Relaxed surfaces of MnSi2 (P4/mmm)

Miller indices refer to the conventional cell with roughly a = 2.8 Å, c = 5.1 Å. A slab's termination, or an adsorbate's site, needn't be the most stable one. Unless it was free, the lattice is the bulk crystal's, which may come from another functional.

A (101) slab (8 Mn and 16 Si atoms), relaxed in RPBE:
24
Lattice="2.7701 0 0 0 11.7267 0 0 0 22.7222" pbc="T T F"
Si 1.385 1.789 7.345
Si 1.385 7.652 7.345
Mn 0 0.016 7.773
Mn 0 5.88 7.773
Si 1.385 4.011 8.111
Si 1.385 9.875 8.111
Si 1.385 0.557 9.692
Si 1.385 6.42 9.692
Mn 0 4.525 10.102
Mn 0 10.388 10.102
Si 1.385 2.692 10.691
Si 1.385 8.555 10.691
Si 1.385 5.109 12.031
Si 1.385 10.972 12.031
Mn 0 3.276 12.62
Mn 0 9.139 12.62
Si 1.385 1.38 13.03
Si 1.385 7.244 13.03
Si 1.385 3.789 14.612
Si 1.385 9.652 14.612
Mn 0 1.921 14.949
Mn 0 7.784 14.949
Si 1.385 0.148 15.377
Si 1.385 6.012 15.377

A (101) slab with H added as an adsorbate (1 H, 24 Mn and 48 Si atoms, net moment 0.1 μB), relaxed in RPBE with the first 36 atoms held:
73
Lattice="8.3104 0 0 0 11.7267 0 0 0 22.7222" pbc="T T F"
Si 1.385 1.789 6.095
Si 4.155 1.789 6.095
Si 6.925 1.789 6.095
Si 1.385 7.652 6.095
Si 4.155 7.652 6.095
Si 6.925 7.652 6.095
Mn 0 0.016 6.523
Mn 2.77 0.016 6.523
Mn 5.54 0.016 6.523
Mn 0 5.88 6.523
Mn 2.77 5.88 6.523
Mn 5.54 5.88 6.523
Si 1.385 4.011 6.861
Si 4.155 4.011 6.861
Si 6.925 4.011 6.861
Si 1.385 9.875 6.861
Si 4.155 9.875 6.861
Si 6.925 9.875 6.861
Si 1.385 0.557 8.442
Si 4.155 0.557 8.442
Si 6.925 0.557 8.442
Si 1.385 6.42 8.442
Si 4.155 6.42 8.442
Si 6.925 6.42 8.442
Mn 0 4.525 8.852
Mn 2.77 4.525 8.852
Mn 5.54 4.525 8.852
Mn 0 10.388 8.852
Mn 2.77 10.388 8.852
Mn 5.54 10.388 8.852
Si 1.385 2.692 9.441
Si 4.155 2.692 9.441
Si 6.925 2.692 9.441
Si 1.385 8.555 9.441
Si 4.155 8.555 9.441
Si 6.925 8.555 9.441
Si 1.385 5.11 10.79
Si 4.155 5.112 10.777
Si 6.926 5.112 10.777
Si 1.385 10.977 10.779
Si 4.161 10.97 10.784
Si 6.919 10.97 10.784
Mn 0.001 3.28 11.374
Mn 2.769 3.28 11.374
Mn 5.54 3.274 11.359
Mn 2.774 9.147 11.358
Mn 5.54 9.129 11.377
Mn 8.306 9.147 11.358
Si 1.385 1.387 11.776
Si 4.156 1.383 11.776
Si 6.925 1.383 11.776
Si 1.385 7.249 11.774
Si 4.139 7.242 11.78
Si 6.942 7.242 11.78
Si 4.163 3.801 13.335
Si 6.917 3.801 13.335
Si 1.385 9.673 13.308
Si 4.133 9.657 13.334
Si 6.948 9.657 13.334
Si 1.385 3.863 13.359
Mn 0.007 1.945 13.697
Mn 2.763 1.945 13.697
Mn 5.54 1.919 13.695
Mn 0.043 7.766 13.682
Mn 2.727 7.766 13.682
Mn 5.54 7.799 13.709
Si 1.385 0.156 14.121
Si 4.142 0.152 14.125
Si 6.939 0.152 14.125
Si 4.142 6.015 14.12
Si 6.938 6.015 14.12
Si 1.385 5.959 14.537
H 1.385 5.537 15.991

A (101) slab (24 Mn and 48 Si atoms), relaxed in RPBE with the first 36 atoms held:
72
Lattice="8.3104 0 0 0 11.7267 0 0 0 22.7222" pbc="T T F"
Si 1.385 1.789 6.095
Si 4.155 1.789 6.095
Si 6.925 1.789 6.095
Si 1.385 7.652 6.095
Si 4.155 7.652 6.095
Si 6.925 7.652 6.095
Mn 0 0.016 6.523
Mn 2.77 0.016 6.523
Mn 5.54 0.016 6.523
Mn 0 5.88 6.523
Mn 2.77 5.88 6.523
Mn 5.54 5.88 6.523
Si 1.385 4.011 6.861
Si 4.155 4.011 6.861
Si 6.925 4.011 6.861
Si 1.385 9.875 6.861
Si 4.155 9.875 6.861
Si 6.925 9.875 6.861
Si 1.385 0.557 8.442
Si 4.155 0.557 8.442
Si 6.925 0.557 8.442
Si 1.385 6.42 8.442
Si 4.155 6.42 8.442
Si 6.925 6.42 8.442
Mn 0 4.525 8.852
Mn 2.77 4.525 8.852
Mn 5.54 4.525 8.852
Mn 0 10.388 8.852
Mn 2.77 10.388 8.852
Mn 5.54 10.388 8.852
Si 1.385 2.692 9.441
Si 4.155 2.692 9.441
Si 6.925 2.692 9.441
Si 1.385 8.555 9.441
Si 4.155 8.555 9.441
Si 6.925 8.555 9.441
Si 1.385 5.11 10.781
Si 4.155 5.11 10.781
Si 6.926 5.11 10.781
Si 1.385 10.973 10.782
Si 4.156 10.973 10.781
Si 6.925 10.973 10.781
Mn 0 3.276 11.37
Mn 2.77 3.276 11.37
Mn 5.54 3.276 11.37
Mn -0.001 9.141 11.371
Mn 2.771 9.141 11.371
Mn 5.54 9.138 11.371
Si 1.385 1.382 11.779
Si 4.155 1.382 11.779
Si 6.925 1.382 11.779
Si 1.385 7.246 11.779
Si 4.154 7.245 11.781
Si 6.927 7.245 11.781
Si 1.385 3.791 13.36
Si 4.155 3.791 13.36
Si 6.926 3.791 13.36
Si 1.385 9.655 13.36
Si 4.155 9.655 13.361
Si 6.925 9.655 13.361
Mn 0 1.923 13.699
Mn 2.77 1.923 13.699
Mn 5.54 1.924 13.7
Mn 0 7.787 13.7
Mn 2.77 7.787 13.7
Mn 5.54 7.787 13.699
Si 1.385 0.15 14.126
Si 4.155 0.151 14.127
Si 6.926 0.151 14.127
Si 1.385 6.013 14.129
Si 4.155 6.014 14.125
Si 6.925 6.014 14.125

A (101) slab with S added as an adsorbate (24 Mn, 1 S and 48 Si atoms, net moment 0.6 μB), relaxed in RPBE with the first 36 atoms held:
73
Lattice="8.3104 0 0 0 11.7267 0 0 0 22.7222" pbc="T T F"
Si 1.385 1.789 6.095
Si 4.155 1.789 6.095
Si 6.925 1.789 6.095
Si 1.385 7.652 6.095
Si 4.155 7.652 6.095
Si 6.925 7.652 6.095
Mn 0 0.016 6.523
Mn 2.77 0.016 6.523
Mn 5.54 0.016 6.523
Mn 0 5.88 6.523
Mn 2.77 5.88 6.523
Mn 5.54 5.88 6.523
Si 1.385 4.011 6.861
Si 4.155 4.011 6.861
Si 6.925 4.011 6.861
Si 1.385 9.875 6.861
Si 4.155 9.875 6.861
Si 6.925 9.875 6.861
Si 1.385 0.557 8.442
Si 4.155 0.557 8.442
Si 6.925 0.557 8.442
Si 1.385 6.42 8.442
Si 4.155 6.42 8.442
Si 6.925 6.42 8.442
Mn 0 4.525 8.852
Mn 2.77 4.525 8.852
Mn 5.54 4.525 8.852
Mn 0 10.388 8.852
Mn 2.77 10.388 8.852
Mn 5.54 10.388 8.852
Si 1.385 2.692 9.441
Si 4.155 2.692 9.441
Si 6.925 2.692 9.441
Si 1.385 8.555 9.441
Si 4.155 8.555 9.441
Si 6.925 8.555 9.441
Si 1.389 5.113 10.787
Si 4.151 5.113 10.787
Si 6.925 5.112 10.77
Si 1.392 10.971 10.776
Si 4.148 10.971 10.776
Si 6.925 10.978 10.779
Mn 0.001 3.281 11.372
Mn 2.77 3.265 11.36
Mn 5.54 3.281 11.372
Mn -0.001 9.142 11.363
Mn 2.77 9.143 11.366
Mn 5.541 9.142 11.363
Si 1.384 1.379 11.776
Si 4.157 1.379 11.776
Si 6.925 1.385 11.779
Si 1.405 7.244 11.811
Si 4.135 7.244 11.811
Si 6.925 7.239 11.769
Si 1.391 3.799 13.339
Si 4.15 3.799 13.339
Si 6.925 3.799 13.348
Si 1.408 9.639 13.329
Si 4.133 9.639 13.329
Si 6.925 9.667 13.332
Mn 0.002 1.923 13.698
Mn 2.77 1.927 13.695
Mn 5.538 1.923 13.698
Mn 2.77 7.734 13.748
Mn 5.551 7.788 13.672
Mn 8.3 7.788 13.672
Si 1.391 0.141 14.12
Si 4.149 0.141 14.12
Si 6.925 0.149 14.132
Si 1.263 5.968 14.238
Si 4.277 5.968 14.238
Si 6.925 6.013 14.167
S 2.77 6.424 15.814
